Relaxed structures from a DFT study of O3 adsorbed on bare NiAl(110)

They can include metastable forms and reference structures, such as a clean host or a free molecule. Learned potentials proposed many of the starting structures, and made any amorphous part.

A slab (Al32Ni32O3), relaxed in r2SCAN+rVV10 with the first 32 atoms held:
67
Lattice="11.4299 0 0 -5.7149 8.0822 0 0 0 23" pbc="T T F"
Al 1.429 0 5
Al 4.286 0 5
Al 7.144 0 5
Al 10.001 0 5
Ni 0 2.021 5
Ni 2.857 2.021 5
Ni 5.715 2.021 5
Ni 8.572 2.021 5
Al -1.429 4.041 5
Al 1.429 4.041 5
Al 4.286 4.041 5
Al 7.144 4.041 5
Ni -2.857 6.062 5
Ni 0 6.062 5
Ni 2.857 6.062 5
Ni 5.715 6.062 5
Ni 0 0 7.021
Ni 2.857 0 7.021
Ni 5.715 0 7.021
Ni 8.572 0 7.021
Al -1.429 2.021 7.021
Al 1.429 2.021 7.021
Al 4.286 2.021 7.021
Al 7.144 2.021 7.021
Ni -2.857 4.041 7.021
Ni 0 4.041 7.021
Ni 2.857 4.041 7.021
Ni 5.715 4.041 7.021
Al -4.286 6.062 7.021
Al -1.429 6.062 7.021
Al 1.429 6.062 7.021
Al 4.286 6.062 7.021
Al 1.429 0.001 9.024
Al 4.297 0.015 9.008
Ni -0.009 1.996 8.996
Ni 5.697 2.06 9.032
Al -1.429 4.042 9.012
Al 1.386 4.038 8.968
Al 4.286 4.042 9.039
Al 7.186 4.046 8.967
Ni 2.876 6.023 9.032
Ni -2.849 6.088 8.997
Al 4.275 8.069 9.008
Al 7.143 0.001 9.056
Ni 2.915 2.017 9.115
Ni 8.551 1.974 9.082
Ni 0.021 6.111 9.082
Ni 5.658 6.069 9.115
Ni 2.883 0.065 10.915
Ni 2.483 3.923 10.934
Ni -0.032 4.029 10.934
Ni -2.825 4.058 10.934
Ni 6.089 4.164 10.933
Ni 5.689 8.021 10.916
Ni 8.638 0.084 10.951
Ni -0.067 8.004 10.952
Al -1.42 2.045 11.143
Al -1.437 6.042 11.143
Al 1.324 1.914 11.182
Al 7.167 2.03 11.242
Al 1.404 6.058 11.242
Al -4.182 6.173 11.183
Al 4.317 2.253 11.301
Al 4.255 5.836 11.301
O 4.286 4.045 11.832
O 5.696 1.49 12.14
O 2.876 6.599 12.139

A slab (Al32Ni32O3), relaxed in rev-vdW-DF2 with the first 32 atoms held:
67
Lattice="11.5225 0 0 -5.7612 8.1476 0 0 0 23.1863" pbc="T T F"
Al 1.441 0 5.04
Al 4.321 0 5.04
Al 7.202 0 5.04
Al 10.082 0 5.04
Ni 0 2.037 5.04
Ni 2.88 2.037 5.04
Ni 5.761 2.037 5.04
Ni 8.641 2.037 5.04
Al -1.441 4.074 5.04
Al 1.441 4.074 5.04
Al 4.321 4.074 5.04
Al 7.202 4.074 5.04
Ni -2.88 6.111 5.04
Ni 0 6.111 5.04
Ni 2.88 6.111 5.04
Ni 5.761 6.111 5.04
Ni 0 0 7.078
Ni 2.88 0 7.078
Ni 5.761 0 7.078
Ni 8.641 0 7.078
Al -1.441 2.037 7.078
Al 1.441 2.037 7.078
Al 4.321 2.037 7.078
Al 7.202 2.037 7.078
Ni -2.88 4.074 7.078
Ni 0 4.074 7.078
Ni 2.88 4.074 7.078
Ni 5.761 4.074 7.078
Al -4.321 6.111 7.078
Al -1.441 6.111 7.078
Al 1.441 6.111 7.078
Al 4.321 6.111 7.078
Al 1.445 0.01 9.081
Al 7.199 0.014 9.081
Ni -0.002 2.029 9.063
Ni 5.735 2.036 9.062
Ni 8.629 2.041 9.121
Ni 2.925 2.055 9.133
Al -1.432 4.089 9.083
Al 1.444 4.071 9.101
Al 7.189 4.091 9.119
Ni -2.877 6.128 9.062
Ni 0.04 6.114 9.101
Ni 2.889 6.109 9.089
Al -1.455 8.145 9.059
Al 4.312 8.144 9.108
Al 4.337 4.092 9.157
Ni 5.708 6.112 9.212
Ni -0.075 8.084 10.917
Ni 0.026 0.047 10.999
Ni 2.898 0.042 11.015
Ni 8.595 0.242 11.008
Ni -2.835 4.148 11.013
Ni -0.019 4.114 11.028
Ni 2.779 3.974 11.05
Al -1.407 2.115 11.244
Ni 5.988 4.211 11.193
Al -4.265 6.226 11.245
Al 1.405 2.035 11.251
Al 4.319 1.995 11.323
Al 7.247 2.128 11.276
Al -1.449 6.141 11.262
Al 1.398 6.104 11.32
Al 4.25 6.369 11.553
O 4.308 4.682 12.024
O 5.788 2.413 12.252
O 2.684 6.903 12.28

A slab (Al32Ni32O3), relaxed in vdW-DF2 with the first 32 atoms held:
67
Lattice="11.7522 0 0 -5.8761 8.3101 0 0 0 23.6486" pbc="T T F"
Al 1.469 0 5.141
Al 4.407 0 5.141
Al 7.346 0 5.141
Al 10.283 0 5.141
Ni 0 2.078 5.141
Ni 2.938 2.078 5.141
Ni 5.876 2.078 5.141
Ni 8.814 2.078 5.141
Al -1.469 4.155 5.141
Al 1.469 4.155 5.141
Al 4.407 4.155 5.141
Al 7.346 4.155 5.141
Ni -2.938 6.233 5.141
Ni 0 6.233 5.141
Ni 2.938 6.233 5.141
Ni 5.876 6.233 5.141
Ni 0 0 7.219
Ni 2.938 0 7.219
Ni 5.876 0 7.219
Ni 8.814 0 7.219
Al -1.469 2.078 7.219
Al 1.469 2.078 7.219
Al 4.407 2.078 7.219
Al 7.346 2.078 7.219
Ni -2.938 4.155 7.219
Ni 0 4.155 7.219
Ni 2.938 4.155 7.219
Ni 5.876 4.155 7.219
Al -4.407 6.233 7.219
Al -1.469 6.233 7.219
Al 1.469 6.233 7.219
Al 4.407 6.233 7.219
Ni -0.034 2.04 9.229
Ni 5.913 2.119 9.227
Al 1.401 4.146 9.217
Al 7.412 4.148 9.211
Ni 2.907 6.178 9.211
Ni 5.887 6.239 9.245
Al 4.422 0.039 9.318
Ni 2.941 2.029 9.252
Ni 8.801 1.994 9.343
Al -1.48 4.139 9.278
Ni -2.92 6.265 9.283
Ni -0.005 6.263 9.332
Al 4.395 8.241 9.277
Al -4.403 8.294 9.314
Al 1.471 8.289 9.343
Al 4.409 4.143 9.438
Ni 2.577 3.792 11.149
Ni 6.205 4.417 11.192
Ni 5.825 8.226 11.242
Ni 3.002 0.079 11.345
Ni -2.9 4.141 11.27
Ni -0.073 4.054 11.272
Ni -0.012 8.082 11.306
Ni 3.034 8.292 11.298
Al 1.291 1.851 11.548
Al 10.239 2.043 11.521
Al 7.327 2.146 11.537
Al 1.492 6.058 11.548
Al -1.481 6.154 11.515
Al -4.305 6.361 11.569
Al 4.232 1.957 12.443
Al 4.304 5.245 12.4
O 5.955 1.5 12.501
O 3.015 6.493 12.454
O 3.89 3.611 12.993

A slab (Al32Ni32O3), relaxed in rev-vdW-DF2 with the first 32 atoms held:
67
Lattice="11.5225 0 0 -5.7612 8.1476 0 0 0 23.1863" pbc="T T F"
Al 1.441 0 5.04
Al 4.321 0 5.04
Al 7.202 0 5.04
Al 10.082 0 5.04
Ni 0 2.037 5.04
Ni 2.88 2.037 5.04
Ni 5.761 2.037 5.04
Ni 8.641 2.037 5.04
Al -1.441 4.074 5.04
Al 1.441 4.074 5.04
Al 4.321 4.074 5.04
Al 7.202 4.074 5.04
Ni -2.88 6.111 5.04
Ni 0 6.111 5.04
Ni 2.88 6.111 5.04
Ni 5.761 6.111 5.04
Ni 0 0 7.078
Ni 2.88 0 7.078
Ni 5.761 0 7.078
Ni 8.641 0 7.078
Al -1.441 2.037 7.078
Al 1.441 2.037 7.078
Al 4.321 2.037 7.078
Al 7.202 2.037 7.078
Ni -2.88 4.074 7.078
Ni 0 4.074 7.078
Ni 2.88 4.074 7.078
Ni 5.761 4.074 7.078
Al -4.321 6.111 7.078
Al -1.441 6.111 7.078
Al 1.441 6.111 7.078
Al 4.321 6.111 7.078
Al 1.45 0.003 9.123
Al 7.197 0.007 9.058
Al 10.075 0.009 9.089
Ni 2.876 2.046 9.09
Ni 5.738 2.003 9.103
Ni 8.649 2.036 9.116
Al -1.435 4.064 9.109
Al 1.443 4.061 9.074
Al 4.323 4.077 9.098
Al 7.192 4.069 9.101
Ni 0.015 6.116 9.07
Ni 2.884 6.129 9.089
Ni 5.757 6.126 9.119
Al -1.443 8.134 9.091
Ni 0.034 2.013 9.157
Ni -2.901 6.123 9.153
Ni 5.744 3.935 10.995
Ni 8.621 4.042 11.035
Ni 0.064 4.171 10.972
Ni 2.849 4.152 10.977
Ni -2.824 7.973 11.029
Ni 0.041 8.136 10.98
Ni 2.817 8.138 10.971
Ni 5.716 8.117 10.985
Al 4.315 2.025 11.322
Al 7.208 2.002 11.292
Al -1.472 2.089 11.34
Al -1.41 6.053 11.256
Al 1.443 6.141 11.288
Al 4.289 6.058 11.338
Al 7.201 6.003 11.357
Al 1.431 2.16 11.602
O 2.907 1.378 12.248
O -0.075 1.508 12.301
O 5.75 6.524 12.279

A slab (Al32Ni32O3), relaxed in vdW-DF2 with the first 32 atoms held:
67
Lattice="11.7522 0 0 -5.8761 8.3101 0 0 0 23.6486" pbc="T T F"
Al 1.469 0 5.141
Al 4.407 0 5.141
Al 7.346 0 5.141
Al 10.283 0 5.141
Ni 0 2.078 5.141
Ni 2.938 2.078 5.141
Ni 5.876 2.078 5.141
Ni 8.814 2.078 5.141
Al -1.469 4.155 5.141
Al 1.469 4.155 5.141
Al 4.407 4.155 5.141
Al 7.346 4.155 5.141
Ni -2.938 6.233 5.141
Ni 0 6.233 5.141
Ni 2.938 6.233 5.141
Ni 5.876 6.233 5.141
Ni 0 0 7.219
Ni 2.938 0 7.219
Ni 5.876 0 7.219
Ni 8.814 0 7.219
Al -1.469 2.078 7.219
Al 1.469 2.078 7.219
Al 4.407 2.078 7.219
Al 7.346 2.078 7.219
Ni -2.938 4.155 7.219
Ni 0 4.155 7.219
Ni 2.938 4.155 7.219
Ni 5.876 4.155 7.219
Al -4.407 6.233 7.219
Al -1.469 6.233 7.219
Al 1.469 6.233 7.219
Al 4.407 6.233 7.219
Ni 2.961 2.09 9.222
Ni 0.019 6.243 9.243
Al 1.484 0.022 9.306
Al 7.342 0.017 9.254
Al 10.271 0.006 9.274
Ni 5.853 2.048 9.268
Ni 0.001 2.057 9.286
Ni 8.82 2.089 9.287
Al 1.474 4.122 9.26
Al -1.455 4.154 9.319
Al 4.403 4.17 9.309
Al 7.332 4.153 9.298
Ni -2.968 6.242 9.326
Ni 5.877 6.25 9.283
Ni 2.936 6.254 9.258
Al -1.478 8.296 9.289
Ni 5.904 0.021 11.223
Ni 8.767 0.015 11.216
Ni 5.854 3.97 11.24
Ni 0.113 4.324 11.223
Ni 2.87 4.303 11.24
Ni 5.836 8.298 11.179
Ni 8.796 4.114 11.288
Ni -2.901 8.101 11.272
Al 7.365 2.039 11.548
Al -1.44 6.189 11.494
Al 1.473 6.333 11.538
Al -1.488 2.144 11.601
Al 4.38 2.061 11.575
Al 7.371 6.096 11.641
Al 4.356 6.203 11.611
Al 1.465 2.441 12.235
O 2.936 1.469 12.493
O 5.873 6.604 12.494
O -0.062 1.6 12.555
